Relaxed crystal structures

CaHgSn2P4 (I-4), relaxed in r2SCAN+rVV10:
{"group": "I-4", "cell": {"a": 6.166, "c": 11.322}, "sites": [["Ca", "2a", 0, 0, 0], ["Hg", "2c", 0, 0.5, 0.25], ["Sn", "2b", 0, 0, 0.5], ["Sn", "2d", 0, 0.5, 0.75], ["P", "8g", 0.2262, 0.2378, 0.6303]]}
